Relaxed structures from a DFT study of the etch step (*Si)3SiBr + H2O(g) → (*Si)2SiBr(OH) + *SiH (H2O breaking the Si-Si back bond) on Si(111), with one Br on each top Si atom

They can include metastable forms, forms that only their symmetry keeps from distorting, and reference structures, such as a clean host or a free molecule. Many lattices were held, and may come from another functional. Learned potentials proposed many of the starting structures, and made any amorphous part.

A slab (9 Br, 11 H, 1 O and 54 Si atoms), relaxed in r2SCAN+rVV10 with the first 27 atoms held:
75
Lattice="11.531 0 0 -5.7655 9.9861 0 0 0 27.5" pbc="T T F"
H 1.922 1.11 6
H 5.765 1.11 6
H 9.609 1.11 6
H 0 4.438 6
H 3.844 4.438 6
H 7.687 4.438 6
H -1.922 7.767 6
H 1.922 7.767 6
H 5.766 7.767 6
Si 1.922 1.11 7.496
Si 5.765 1.11 7.496
Si 9.609 1.11 7.496
Si 0 4.438 7.496
Si 3.844 4.438 7.496
Si 7.687 4.438 7.496
Si -1.922 7.767 7.496
Si 1.922 7.767 7.496
Si 5.766 7.767 7.496
Si 0 0 8.28
Si 3.844 0 8.28
Si 7.687 0 8.28
Si -1.922 3.329 8.28
Si 1.922 3.329 8.28
Si 5.766 3.329 8.28
Si -3.844 6.657 8.28
Si 0 6.657 8.28
Si 3.844 6.657 8.28
Si 0 0.007 10.629
Si 3.849 0.009 10.631
Si 7.685 0.001 10.623
Si -1.916 3.324 10.631
Si 1.924 3.329 10.636
Si 5.757 3.322 10.626
Si 0.009 6.653 10.636
Si 3.831 6.652 10.628
Si 7.682 6.652 10.611
Si 0.007 2.222 11.443
Si 3.84 2.224 11.447
Si 7.685 2.219 11.404
Si 5.76 5.545 11.388
Si -1.929 5.551 11.388
Si -3.839 8.868 11.375
Si 0.003 8.877 11.415
Si 3.841 8.876 11.399
Si 1.926 5.538 11.457
Si 5.707 5.518 13.729
Si -1.923 5.554 13.73
Si -3.824 8.894 13.712
Si 3.834 8.885 13.75
Si 0.014 2.231 13.813
Si 7.687 2.219 13.757
Si 3.84 2.276 13.819
Si 1.948 5.53 13.833
Si 0.004 8.885 13.774
Si 5.784 7.769 14.42
Si 5.751 1.125 14.52
Si 9.61 1.112 14.528
Si 7.675 4.452 14.472
Si -1.922 7.768 14.509
Si 1.923 7.76 14.53
Si 1.929 1.087 14.554
Si -0.033 4.459 14.561
Si 3.823 4.443 14.786
O 4.774 5 16.376
H 5.26 5.871 16.47
Br 2.547 3.597 16.579
Br 1.761 0.559 16.718
Br 7.693 4.365 16.74
Br -0.491 4.538 16.743
Br -1.884 7.763 16.735
Br 5.757 7.78 16.705
Br 9.538 1.048 16.757
Br 5.692 1.175 16.763
H 5.313 4.305 16.806
Br 1.952 7.677 16.764

A slab (9 Br, 11 H, 1 O and 54 Si atoms), relaxed in r2SCAN+rVV10 with the first 27 atoms held:
75
Lattice="11.531 0 0 -5.7655 9.9861 0 0 0 27.5" pbc="T T F"
H 1.922 1.11 6
H 5.765 1.11 6
H 9.609 1.11 6
H 0 4.438 6
H 3.844 4.438 6
H 7.687 4.438 6
H -1.922 7.767 6
H 1.922 7.767 6
H 5.766 7.767 6
Si 1.922 1.11 7.496
Si 5.765 1.11 7.496
Si 9.609 1.11 7.496
Si 0 4.438 7.496
Si 3.844 4.438 7.496
Si 7.687 4.438 7.496
Si -1.922 7.767 7.496
Si 1.922 7.767 7.496
Si 5.766 7.767 7.496
Si 0 0 8.28
Si 3.844 0 8.28
Si 7.687 0 8.28
Si -1.922 3.329 8.28
Si 1.922 3.329 8.28
Si 5.766 3.329 8.28
Si -3.844 6.657 8.28
Si 0 6.657 8.28
Si 3.844 6.657 8.28
Si -0.001 0.005 10.627
Si 3.849 0.009 10.629
Si 7.69 0.001 10.623
Si -1.919 3.326 10.628
Si 1.924 3.329 10.633
Si 5.766 3.337 10.63
Si 0.012 6.656 10.629
Si 3.853 6.653 10.63
Si 7.678 6.651 10.615
Si 0.004 2.221 11.431
Si 3.847 2.229 11.431
Si 7.686 2.218 11.407
Si 1.936 5.543 11.43
Si 5.768 5.547 11.44
Si -1.924 5.554 11.378
Si -3.839 8.87 11.378
Si 0.005 8.878 11.406
Si 3.844 8.875 11.406
Si -1.973 5.553 13.716
Si -3.865 8.827 13.716
Si -0.003 2.215 13.8
Si 3.843 2.215 13.794
Si 7.684 2.217 13.758
Si 1.924 5.543 13.792
Si 5.674 5.492 13.8
Si -0.004 8.872 13.759
Si 3.843 8.869 13.757
Si 1.918 1.035 14.494
Si 5.767 1.1 14.521
Si 9.6 1.101 14.528
Si 7.655 4.44 14.509
Si -0.063 4.47 14.491
Si 5.753 7.732 14.509
Si -1.93 7.761 14.504
Si 1.918 7.766 14.519
Si 3.768 4.389 14.748
O 2.283 3.533 15.928
H 2.576 2.804 16.52
H 1.795 4.154 16.515
Br 7.859 4.405 16.725
Br -1.891 7.786 16.73
Br 5.823 7.927 16.726
Br 1.959 0.764 16.758
Br 5.765 1.141 16.754
Br 9.617 1.112 16.758
Br -0.278 4.644 16.755
Br 1.95 7.744 16.752
Br 4.541 4.837 16.85

A slab (9 Br, 11 H, 1 O and 54 Si atoms), relaxed in r2SCAN+rVV10 with the first 27 atoms held:
75
Lattice="11.531 0 0 -5.7655 9.9861 0 0 0 27.5" pbc="T T F"
H 1.922 1.11 6
H 5.765 1.11 6
H 9.609 1.11 6
H 0 4.438 6
H 3.844 4.438 6
H 7.687 4.438 6
H -1.922 7.767 6
H 1.922 7.767 6
H 5.766 7.767 6
Si 1.922 1.11 7.496
Si 5.765 1.11 7.496
Si 9.609 1.11 7.496
Si 0 4.438 7.496
Si 3.844 4.438 7.496
Si 7.687 4.438 7.496
Si -1.922 7.767 7.496
Si 1.922 7.767 7.496
Si 5.766 7.767 7.496
Si 0 0 8.28
Si 3.844 0 8.28
Si 7.687 0 8.28
Si -1.922 3.329 8.28
Si 1.922 3.329 8.28
Si 5.766 3.329 8.28
Si -3.844 6.657 8.28
Si 0 6.657 8.28
Si 3.844 6.657 8.28
Si -0.001 0 10.622
Si 3.84 0.009 10.63
Si 7.69 0.003 10.627
Si 1.923 3.336 10.631
Si 5.764 3.328 10.633
Si 9.607 3.325 10.627
Si 0.015 6.648 10.616
Si 3.837 6.653 10.63
Si 7.679 6.655 10.629
Si 0.002 2.217 11.406
Si 3.842 2.229 11.432
Si 7.685 2.22 11.429
Si 1.926 5.545 11.446
Si 5.756 5.544 11.428
Si -1.914 5.553 11.379
Si -3.846 8.877 11.406
Si -0.001 8.867 11.378
Si 3.846 8.875 11.406
Si -1.868 5.551 13.717
Si 0.022 8.824 13.715
Si 0.002 2.218 13.757
Si 3.842 2.215 13.795
Si 7.69 2.216 13.797
Si 2.018 5.49 13.807
Si 5.766 5.547 13.79
Si -3.838 8.87 13.758
Si 3.844 8.871 13.758
Si 5.77 1.034 14.489
Si 1.919 1.099 14.519
Si 9.618 1.101 14.527
Si 0.035 4.439 14.512
Si 7.752 4.469 14.49
Si 1.936 7.732 14.512
Si -1.912 7.759 14.504
Si 5.771 7.768 14.517
Si 3.929 4.388 14.755
O 5.409 3.551 15.92
H 5.133 2.805 16.502
H 5.89 4.173 16.511
Br -0.165 4.4 16.729
Br -1.939 7.786 16.73
Br 1.866 7.93 16.729
Br 5.732 0.778 16.757
Br 1.926 1.135 16.752
Br 9.603 1.11 16.756
Br 7.973 4.641 16.754
Br 5.744 7.74 16.75
Br 3.149 4.836 16.858

A slab (9 Br, 11 H, 1 O and 54 Si atoms), relaxed in r2SCAN+rVV10 with the first 27 atoms held:
75
Lattice="11.531 0 0 -5.7655 9.9861 0 0 0 27.5" pbc="T T F"
H 1.922 1.11 6
H 5.765 1.11 6
H 9.609 1.11 6
H 0 4.438 6
H 3.844 4.438 6
H 7.687 4.438 6
H -1.922 7.767 6
H 1.922 7.767 6
H 5.766 7.767 6
Si 1.922 1.11 7.496
Si 5.765 1.11 7.496
Si 9.609 1.11 7.496
Si 0 4.438 7.496
Si 3.844 4.438 7.496
Si 7.687 4.438 7.496
Si -1.922 7.767 7.496
Si 1.922 7.767 7.496
Si 5.766 7.767 7.496
Si 0 0 8.28
Si 3.844 0 8.28
Si 7.687 0 8.28
Si -1.922 3.329 8.28
Si 1.922 3.329 8.28
Si 5.766 3.329 8.28
Si -3.844 6.657 8.28
Si 0 6.657 8.28
Si 3.844 6.657 8.28
Si 0.002 0 10.625
Si 3.845 0.001 10.626
Si 7.689 0 10.628
Si -1.919 3.328 10.628
Si 1.923 3.328 10.627
Si 5.768 3.329 10.626
Si -3.841 6.657 10.628
Si 0 6.658 10.627
Si 3.845 6.657 10.627
Si 0.002 2.219 11.412
Si 3.845 2.22 11.41
Si 7.689 2.218 11.413
Si -1.92 5.546 11.414
Si 1.924 5.548 11.412
Si 5.768 5.546 11.412
Si -3.842 8.876 11.412
Si 0.002 8.877 11.412
Si 3.848 8.877 11.409
Si 0.003 2.219 13.765
Si 3.844 2.219 13.763
Si 7.688 2.217 13.767
Si -1.918 5.542 13.768
Si 1.923 5.541 13.765
Si 5.767 5.546 13.766
Si -3.84 8.876 13.766
Si 0.003 8.874 13.766
Si 3.845 8.873 13.764
Si 1.925 1.109 14.532
Si 5.765 1.107 14.529
Si 9.612 1.106 14.528
Si 0.002 4.434 14.542
Si 3.847 4.436 14.534
Si 7.69 4.436 14.531
Si -1.919 7.763 14.531
Si 1.925 7.761 14.528
Si 5.77 7.766 14.528
Br 1.932 1.131 16.755
Br 5.772 1.111 16.755
Br 9.616 1.11 16.755
Br 0.036 4.42 16.76
Br 3.834 4.42 16.757
Br 7.692 4.436 16.757
Br -1.913 7.763 16.758
Br 1.93 7.764 16.755
Br 5.774 7.764 16.755
O 1.707 3.496 19.511
H 1.392 2.797 20.092
H 2.108 4.141 20.102

A slab (9 Br, 11 H, 1 O and 54 Si atoms), relaxed in r2SCAN+rVV10 with the first 27 atoms held:
75
Lattice="11.531 0 0 -5.7655 9.9861 0 0 0 27.5" pbc="T T F"
H 1.922 1.11 6
H 5.765 1.11 6
H 9.609 1.11 6
H 0 4.438 6
H 3.844 4.438 6
H 7.687 4.438 6
H -1.922 7.767 6
H 1.922 7.767 6
H 5.766 7.767 6
Si 1.922 1.11 7.496
Si 5.765 1.11 7.496
Si 9.609 1.11 7.496
Si 0 4.438 7.496
Si 3.844 4.438 7.496
Si 7.687 4.438 7.496
Si -1.922 7.767 7.496
Si 1.922 7.767 7.496
Si 5.766 7.767 7.496
Si 0 0 8.28
Si 3.844 0 8.28
Si 7.687 0 8.28
Si -1.922 3.329 8.28
Si 1.922 3.329 8.28
Si 5.766 3.329 8.28
Si -3.844 6.657 8.28
Si 0 6.657 8.28
Si 3.844 6.657 8.28
Si 3.853 0.045 10.645
Si 1.909 3.32 10.643
Si 9.592 3.317 10.626
Si 5.759 3.369 10.636
Si 0.042 6.643 10.646
Si 3.872 6.632 10.636
Si -3.776 6.699 10.574
Si 1.908 9.978 10.623
Si 5.746 9.976 10.625
Si -0.021 2.205 11.414
Si 7.659 2.21 11.4
Si -1.905 5.545 11.374
Si 5.875 5.612 11.352
Si -3.836 8.895 11.374
Si -0.01 8.87 11.419
Si 3.821 8.855 11.4
Si 3.834 2.265 11.49
Si 1.955 5.514 11.489
H 4.428 4.75 13.337
Si -2.006 5.524 13.711
Si 5.715 5.511 13.7
Si -3.907 8.807 13.712
Si -0.074 2.174 13.769
Si 7.617 2.17 13.752
Si -0.053 8.844 13.777
Si 3.767 8.836 13.752
Si 3.737 2.16 13.882
Si 1.825 5.482 13.881
Si 1.811 0.994 14.532
Si 9.528 1.06 14.525
Si -0.148 4.396 14.53
Si 7.624 4.394 14.46
Si -1.985 7.727 14.512
Si 5.694 7.724 14.46
Si 5.696 1.072 14.57
Si 1.857 7.722 14.569
Si 3.421 4.19 15.063
O 4.851 5.008 15.418
H 5.117 5.185 16.336
Br 1.694 0.8 16.744
Br -0.38 4.392 16.74
Br 7.602 4.403 16.711
Br -1.974 7.735 16.736
Br 5.687 7.703 16.713
Br 9.481 1.033 16.751
Br 5.682 1.1 16.797
Br 1.874 7.697 16.797
Br 2.957 3.93 17.248

A slab (9 Br, 11 H, 1 O and 54 Si atoms), relaxed in r2SCAN+rVV10 with the first 27 atoms held:
75
Lattice="11.531 0 0 -5.7655 9.9861 0 0 0 27.5" pbc="T T F"
H 1.922 1.11 6
H 5.766 1.11 6
H 9.609 1.11 6
H 0 4.438 6
H 3.844 4.438 6
H 7.687 4.438 6
H -1.922 7.767 6
H 1.922 7.767 6
H 5.766 7.767 6
Si 1.922 1.11 7.496
Si 5.766 1.11 7.496
Si 9.609 1.11 7.496
Si 0 4.438 7.496
Si 3.844 4.438 7.496
Si 7.687 4.438 7.496
Si -1.922 7.767 7.496
Si 1.922 7.767 7.496
Si 5.766 7.767 7.496
Si 0 0 8.28
Si 3.844 0 8.28
Si 7.687 0 8.28
Si -1.922 3.329 8.28
Si 1.922 3.329 8.28
Si 5.766 3.329 8.28
Si -3.844 6.658 8.28
Si 0 6.658 8.28
Si 3.844 6.658 8.28
Si 3.837 0.042 10.645
Si -1.903 3.316 10.626
Si 5.782 3.319 10.643
Si 1.932 3.365 10.636
Si 3.817 6.631 10.636
Si 7.648 6.642 10.645
Si -0.065 6.695 10.573
Si -5.75 9.977 10.623
Si 1.942 9.976 10.626
Si 1.816 5.608 11.35
Si 0.031 2.209 11.4
Si 7.712 2.205 11.417
Si -1.937 5.544 11.375
Si -3.831 8.869 11.419
Si -0.004 8.891 11.375
Si 3.869 8.854 11.4
Si 3.859 2.261 11.488
Si 5.736 5.514 11.488
H 3.273 4.77 13.335
Si -1.833 5.525 13.713
Si 1.976 5.516 13.698
Si 0.065 8.81 13.712
Si 0.073 2.172 13.752
Si 7.766 2.175 13.773
Si -3.787 8.845 13.777
Si 3.921 8.836 13.752
Si 3.955 2.161 13.879
Si 5.871 5.481 13.879
Si 5.881 0.995 14.534
Si 9.695 1.06 14.528
Si 0.07 4.396 14.458
Si 7.843 4.397 14.536
Si -1.855 7.729 14.513
Si 1.994 7.727 14.461
Si 1.996 1.074 14.567
Si 5.834 7.721 14.568
Si 4.269 4.192 15.052
O 2.842 5.012 15.414
H 2.575 5.176 16.335
Br 6 0.792 16.744
Br 0.094 4.402 16.709
Br 8.073 4.397 16.747
Br -1.858 7.73 16.738
Br 2.007 7.702 16.712
Br 9.745 1.032 16.753
Br 2.01 1.095 16.795
Br 5.822 7.694 16.796
Br 4.732 3.92 17.237
